Relaxed structures from a DFT study of an O vacancy near the interface of orthorhombic Hf0.5Zr0.5O2(100) on amorphous SiO2

They can include metastable forms and reference structures, such as a clean host or a free molecule. Learned potentials proposed many of the starting structures, and made any amorphous part.

A periodic cell (Hf50O347Si74Zr50, charge -1, net moment 1 μB), relaxed in HSE06:
521
Lattice="11.3553 11.343 0 -11.2586 11.343 0 0 0 25.8547" pbc="T T T"
O -1.615 7.972 0.028
O -1.564 19.316 0.021
O -0.099 10.239 0.059
O -0.056 21.585 0.052
O 2.889 5.992 0.161
O -6.35 7.64 0.249
O 4.963 7.636 0.24
O -4.515 12.399 0.185
O 6.795 12.396 0.189
O 2.936 17.333 0.159
O 0.356 6.777 0.323
O -4.036 8.841 0.265
O 7.275 8.842 0.258
O -1.945 13.22 0.285
O 9.364 13.221 0.286
O 0.405 18.12 0.317
O -8.856 10.915 0.384
O 2.455 10.915 0.384
O -6.355 15.475 0.409
O 4.953 15.471 0.416
Zr -2.19 4.114 0.968
Hf 1.1 4.97 0.979
Zr -8.852 13.166 0.971
Zr 2.461 13.167 0.97
Zr -2.139 15.462 0.962
Hf 1.149 16.315 0.974
Hf -7.749 9.292 1.083
Hf 3.563 9.29 1.076
Zr -0.013 8.581 1.219
Zr 0.036 19.927 1.211
Zr 4.649 5.832 1.313
Zr -4.475 10.682 1.297
Zr 6.835 10.678 1.301
Zr 4.695 17.174 1.314
Hf -3.082 7.388 1.413
Hf -0.799 11.938 1.447
Hf 10.509 11.937 1.448
Hf -5.351 14.121 1.372
Hf 5.962 14.118 1.379
Hf -3.029 18.73 1.407
O -2.518 10.743 1.756
O 8.789 10.746 1.761
O -7.022 12.955 1.79
O 4.289 12.953 1.796
O -0.344 15.042 1.846
O -0.397 3.702 1.854
O -4.717 6.198 1.88
O 1.862 8.453 1.893
O -4.663 17.536 1.871
O 1.907 19.792 1.893
O -5.995 10.081 2.413
O 5.315 10.085 2.42
O -3.575 14.662 2.436
O 7.736 14.661 2.439
O 0.926 1.083 2.463
O 2.01 3.395 2.451
O 0.978 12.425 2.463
O 2.065 14.737 2.452
O -2.422 5.604 2.596
O -1.407 7.923 2.572
O -2.366 16.945 2.583
O -1.356 19.266 2.565
O 3.186 5.578 2.652
O -7.161 7.911 2.677
O 4.157 7.909 2.664
O -0.283 10.224 2.698
O 3.24 16.921 2.658
O -0.231 21.565 2.689
O -4.793 12.359 2.754
O 6.521 12.358 2.762
O 0.698 6.149 2.936
O 0.752 17.488 2.928
O -3.825 8.693 2.961
O 7.482 8.694 2.952
O -8.299 10.739 3.03
O 3.014 10.741 3.037
O -5.974 15.394 2.998
O 5.339 15.39 3.005
O -1.518 1.62 3.111
O -1.47 12.965 3.106
Zr 0.248 2.834 3.634
Zr 2.426 7.325 3.626
Zr -6.676 11.845 3.627
Zr 4.643 11.846 3.635
Zr 0.303 14.185 3.627
Zr 2.459 18.67 3.638
Zr -4.248 5.109 3.666
Zr -2.045 9.69 3.733
Zr 9.267 9.691 3.734
Zr -4.196 16.455 3.656
Hf 3.421 4.072 4.021
Hf -1.004 6.292 4.028
Hf -5.66 8.585 3.975
Hf 5.656 8.592 3.979
Hf -10.059 10.87 3.996
Hf 1.254 10.879 3.991
Hf -3.314 13.148 4.028
Hf 7.999 13.146 4.045
Hf 3.478 15.419 4.027
Hf -0.948 17.638 4.028
O -0.96 4.239 4.527
O -5.466 6.532 4.479
O 5.837 6.537 4.465
O 1.256 8.794 4.505
O -3.206 11.099 4.532
O -7.753 13.331 4.465
O 3.569 13.333 4.478
O -0.908 15.577 4.52
O 1.305 20.142 4.513
O 8.106 11.098 4.556
O 0.515 1.271 5.035
O -6.244 10.339 5.03
O 5.065 10.343 5.044
O 0.56 12.623 5.031
O -1.68 19.431 5.049
O 2.754 5.812 5.116
O -1.734 8.09 5.059
O -3.964 14.896 5.057
O 7.349 14.897 5.059
O 2.811 17.156 5.119
O 1.678 3.547 5.236
O -2.829 5.819 5.23
O 1.738 14.888 5.234
O -2.775 17.15 5.202
O -7.348 8.072 5.274
O 3.949 8.076 5.258
O -0.589 10.374 5.275
O -5.063 12.63 5.348
O -0.567 21.723 5.256
O 6.251 12.631 5.36
O 0.193 6.536 5.714
O -4.333 8.824 5.667
O 6.98 8.83 5.667
O -8.828 11.092 5.715
O 2.477 11.094 5.715
O -2.085 13.364 5.749
O -6.58 15.598 5.706
O 4.741 15.607 5.715
O 0.247 17.863 5.704
O 9.225 13.361 5.767
Zr -2.201 4.07 6.311
Zr 4.578 6.337 6.279
Zr 0.075 8.629 6.274
Zr -4.459 10.883 6.296
Zr 6.872 10.888 6.32
Zr -8.963 13.139 6.288
Zr 2.366 13.143 6.297
Zr -2.153 15.417 6.3
Zr 4.625 17.681 6.294
Zr 0.09 19.995 6.312
Hf -3.185 7.427 6.597
Hf -7.677 9.67 6.62
Hf 3.646 9.68 6.61
Hf -0.894 11.977 6.614
Hf -3.12 18.751 6.584
Hf 1.363 5.137 6.663
Hf 10.402 11.938 6.655
Hf -5.409 14.222 6.667
Hf 5.905 14.218 6.681
Hf 1.412 16.481 6.655
O -4.88 6.255 7.119
O 1.923 8.57 7.127
O -4.835 17.513 7.069
O 1.976 19.877 7.125
O -0.366 4.001 7.182
O -2.634 10.85 7.179
O -7.135 13.096 7.186
O 4.177 13.093 7.214
O -0.31 15.322 7.16
O 8.657 10.854 7.254
O 0.81 1.174 7.606
O -1.414 7.967 7.64
O -5.919 10.238 7.649
O 0.876 12.479 7.594
O -1.36 19.253 7.617
O 3.146 5.672 7.686
O 5.393 10.242 7.67
O -3.639 14.765 7.715
O 7.668 14.802 7.71
O 3.199 17.004 7.689
O -2.532 5.704 7.849
O 4.28 7.991 7.85
O -0.275 10.225 7.825
O -2.481 17.002 7.823
O -0.171 21.567 7.767
O 1.985 3.412 7.94
O -7.036 7.984 7.879
O 2.036 14.741 7.941
O -4.754 12.501 7.989
O 6.55 12.543 7.997
O 0.761 6.289 8.334
O 7.461 8.388 8.285
O -3.787 8.592 8.318
O 0.82 17.608 8.338
O -1.545 1.776 8.44
O -8.266 10.833 8.368
O 3.07 10.825 8.371
O -1.489 13.111 8.416
O -6.019 15.306 8.418
O 5.295 15.33 8.422
Zr -4.359 5.224 8.914
Zr 2.509 7.446 8.872
Zr -2.083 9.751 8.885
Zr 0.223 14.239 8.944
Zr -4.32 16.583 8.892
Zr 2.545 18.779 8.877
Zr 0.174 2.893 8.957
Zr -6.539 11.98 8.953
Zr 4.812 11.961 8.994
Zr 8.881 9.8 9.1
Hf -10.141 10.823 9.125
Hf 1.221 10.843 9.143
Hf -1.047 17.789 9.146
Hf -1.09 6.435 9.182
Hf 3.424 4.044 9.345
Hf -5.602 8.713 9.289
Hf 5.711 8.747 9.26
Hf -3.336 13.282 9.346
Hf 3.477 15.386 9.348
Hf 7.987 13.262 9.387
O 1.221 8.787 9.644
O -5.589 6.624 9.692
O 5.702 6.63 9.664
O 1.281 20.132 9.654
O -0.98 4.382 9.834
O -0.937 15.705 9.818
O -2.999 11.295 9.973
O -7.722 13.324 9.985
O 3.6 13.316 9.994
O 0.612 1.22 10.12
O 0.68 12.581 10.1
O 2.736 5.837 10.246
O -1.698 8.174 10.228
O -6.133 10.481 10.238
O -1.614 19.481 10.233
O 5.088 10.451 10.343
O 2.795 17.179 10.254
O -2.884 5.992 10.404
O -0.586 10.395 10.359
O -3.954 15.068 10.402
O 7.351 15.069 10.428
O -2.838 17.329 10.37
O -0.592 21.731 10.358
O 3.892 8.202 10.514
O 1.61 3.553 10.625
O -7.404 8.212 10.555
O -5.059 12.813 10.639
O 1.665 14.9 10.629
O 6.262 12.811 10.651
O 7.269 9.107 10.77
O -4.276 8.98 10.939
O 0.027 6.582 11.008
O -6.588 15.67 11.047
O 0.08 17.91 10.989
O -2.137 2.248 11.138
O -9.034 10.864 11.137
O 2.257 10.882 11.106
O -2.101 13.579 11.139
O 4.713 15.662 11.055
Zr 4.466 6.424 11.419
Zr 0.147 8.689 11.44
Zr 4.515 17.761 11.446
Zr 0.17 20.034 11.419
Zr -2.257 4.301 11.495
Zr -9.077 12.899 11.508
Zr 2.225 12.921 11.506
Zr -2.207 15.644 11.466
Hf 10.086 11.801 11.65
Zr -4.568 10.986 11.68
Zr 6.765 11.018 11.681
Hf -1.275 11.778 11.656
Hf 1.246 5.288 11.845
Hf -3.064 7.583 11.829
Hf 1.285 16.631 11.845
Hf -2.971 18.934 11.783
O 6.412 6.482 12.097
Hf -5.347 14.414 12.106
Hf 5.96 14.423 12.128
O -4.913 6.403 12.159
O 1.84 8.291 12.27
Hf -7.967 9.508 12.308
Hf 3.387 9.553 12.259
O 1.857 19.605 12.293
O -0.432 4.025 12.522
O 8.483 11.188 12.548
O -0.396 15.361 12.511
O 0.317 1.528 12.621
O -2.853 11.153 12.588
O 0.317 12.855 12.598
O 3.02 5.859 12.817
O 3.054 17.19 12.831
O -1.407 8.215 12.876
O -0.346 10.366 12.938
O -1.351 19.551 12.88
O -0.279 21.7 12.941
O -2.517 5.838 12.994
O -7.785 12.407 12.973
O 3.521 12.389 12.958
O -2.461 17.197 12.96
O 4.626 7.804 13.128
O -6.158 10.436 13.071
O 5.158 10.433 13.104
O -5.17 12.644 13.146
O -6.681 7.766 13.183
O 6.129 12.655 13.156
O -3.823 15.228 13.219
O 7.509 15.189 13.243
O 1.909 3.346 13.275
O 1.936 14.649 13.278
Si 0.307 2.916 13.418
O 7.28 8.436 13.396
Si 0.325 14.239 13.406
Si 6.132 7.354 13.497
O -4.011 8.323 13.52
Si -5.189 7.273 13.566
O -6.704 14.816 13.582
O 4.582 14.809 13.588
O 0.818 5.899 13.762
Si -6.473 11.889 13.777
Si 4.832 11.887 13.784
O 0.846 17.223 13.767
Si -0.967 9.31 14.011
Si -0.914 20.654 14.01
Si -3.482 5.193 14.147
O 2.714 9.914 14.132
Si -3.44 16.576 14.113
O -8.597 9.89 14.181
Si 2.294 6.176 14.304
Si 2.319 17.502 14.315
Si 3.182 3.567 14.38
Si 3.207 14.891 14.385
O -4.802 6.066 14.62
O -4.726 17.508 14.564
O 0.318 8.766 14.807
O 0.35 20.106 14.836
O -0.248 2.714 14.872
O -0.233 14.041 14.86
Si 1.893 8.984 15.14
O -2.094 9.613 15.133
O 9.2 9.614 15.12
O 2.915 4.949 15.166
O 2.554 7.499 15.166
O 2.932 16.269 15.173
O 2.572 18.816 15.196
Si 1.923 20.306 15.182
O -6.513 12.042 15.406
O 4.794 12.045 15.413
O -2.606 5.016 15.492
O 2.909 13.739 15.488
O -8.392 13.754 15.476
O -2.586 16.381 15.469
O -10.901 11.663 15.988
O 0.402 11.664 15.986
Si -0.238 1.797 16.196
Si -0.207 13.134 16.193
Si -7.164 13.203 16.362
Si 4.145 13.202 16.371
O -1.773 7.371 16.469
O -6.196 14.509 16.541
O -1.746 18.723 16.462
Si -2.072 8.96 16.629
O -1.757 12.943 16.605
O 9.563 12.96 16.595
O 5.111 14.51 16.552
Si -2.046 20.312 16.619
Si -1.895 5.786 16.736
O 1.811 9.594 16.663
Si -1.867 17.137 16.719
O 1.834 20.923 16.702
O -0.477 16.372 17.049
O -0.503 5.029 17.071
Si 0.569 10.513 17.138
Si 0.593 21.859 17.149
O 0.549 2.653 17.318
O 0.58 14.001 17.306
O -3.768 14.427 17.345
O -3.493 9.161 17.438
O 7.788 9.169 17.425
O -0.829 9.696 17.386
O 7.543 14.418 17.355
O -0.813 21.053 17.386
Si -5.23 14.932 17.762
Si 6.083 14.93 17.77
O -7.599 12.767 17.869
O 3.714 12.764 17.878
Si -2.561 13.525 17.873
Si 8.76 13.522 17.871
Si -0.218 3.825 18.129
O -2.683 5.579 18.115
Si -0.185 15.176 18.115
O -2.649 16.926 18.101
O -5.181 16.508 18.157
O 6.139 16.505 18.166
O -10.471 11.349 18.512
O 0.883 11.329 18.505
O -1.563 3.107 18.715
O -3.165 12.294 18.708
O 8.176 12.277 18.698
O -1.525 14.456 18.71
Si -4.21 8.922 18.901
Si 7.076 8.927 18.89
Si -3.974 5.816 19.016
Si -3.938 17.164 19.005
O -5.715 14.097 19.055
O 5.599 14.096 19.064
O -5.824 9.064 19.191
O 5.463 9.064 19.188
O -3.984 7.388 19.304
O 7.307 7.392 19.289
Si -7.025 13.2 19.34
Si 4.289 13.197 19.348
O 0.707 15.691 19.33
O 0.669 4.333 19.35
O 1.292 6.893 19.701
O 1.352 18.24 19.693
O -3.499 9.962 19.913
O 7.787 9.962 19.907
Si 0.334 10.94 19.975
Si -2.792 11.406 19.997
Si 8.51 11.397 20.003
O 0.643 20.71 20.048
Si 0.373 22.282 19.988
O 0.573 9.364 20.059
O -1.219 11.237 20.094
O -6.582 11.877 20.126
O 4.736 11.877 20.136
O 10.076 11.202 20.153
O -3.849 5.067 20.434
Si 1.171 5.432 20.387
O -8.199 8.714 20.429
O 3.093 8.714 20.431
O -7.971 14.007 20.396
O 3.339 14.003 20.4
O -3.807 16.417 20.422
Si 1.217 16.779 20.375
Si 1.555 8.228 20.581
Si -6.594 8.797 20.617
Si 4.698 8.794 20.616
Si 1.619 19.573 20.575
O 2.638 5.091 20.934
O 2.68 16.427 20.925
O -10.254 11.76 21.153
O 1.048 11.755 21.154
O -6.178 15.684 21.247
O 5.124 15.695 21.247
O -3.246 12.214 21.293
O 8.034 12.223 21.281
Si 3.564 3.896 21.449
O -6.086 7.456 21.369
O 5.211 7.452 21.364
Si 3.61 15.239 21.448
O 0.194 5.524 21.678
O 5.07 9.944 21.698
O -6.225 9.952 21.695
Si -6.574 11.516 21.709
Si 4.731 11.51 21.717
Si -4.671 15.959 21.705
Si 6.632 15.958 21.712
O 0.24 16.874 21.666
O 1.054 7.947 22.098
O 1.112 19.291 22.091
O -4.009 14.602 22.254
O 7.279 14.598 22.268
O -7.99 11.76 22.385
O 3.311 11.757 22.385
Si -4.01 13.008 22.435
Si 7.286 13.003 22.442
O -5.51 12.422 22.516
O 5.791 12.407 22.538
Si -9.563 11.979 22.581
Si 1.739 11.976 22.582
O -4.793 5.77 22.845
Si 0.459 6.626 22.845
O -4.744 17.115 22.838
Si 0.511 17.971 22.836
Si -5.825 7.021 22.911
Si 5.48 7.021 22.905
O 3.345 3.653 23.039
O 3.39 14.997 23.038
O 1.383 2.11 23.17
O 1.429 13.451 23.171
O 4.107 6.672 23.662
O -0.896 6.76 23.704
O -10.069 10.902 23.69
O 1.235 10.9 23.693
O 4.156 18.017 23.664
O -0.844 18.105 23.695
O -5.125 8.217 23.77
O 6.18 8.218 23.762
O -3.187 12.74 23.803
O 8.122 12.736 23.803
O 1.634 6.228 23.858
O 1.684 17.57 23.852
Si 2.49 2.835 24.153
Si 2.537 14.176 24.152
Si 2.848 6.938 24.678
Si 2.894 18.283 24.678
O -7.964 13.067 24.983
O 3.344 13.067 24.982
O 2.692 8.465 25.174
O 2.736 19.808 25.176
Si -1.105 6.434 25.295
Si -5.421 8.67 25.275
Si 5.89 8.669 25.27
Si -10.164 11.082 25.278
Si 1.146 11.081 25.282
Si -3.329 13.241 25.306
Si 7.979 13.238 25.307
Si -1.055 17.778 25.287
O 1.861 3.568 25.51
O 1.91 14.909 25.508
O -0.567 16.138 25.547
O -0.616 4.794 25.554
O -6.089 10.094 25.657
O 5.219 10.091 25.658
O -3.813 14.741 25.662
O 7.493 14.738 25.664
O 0.589 1.203 25.795
O -2.656 5.887 25.839
O 0.639 12.545 25.797
O -2.606 17.232 25.828
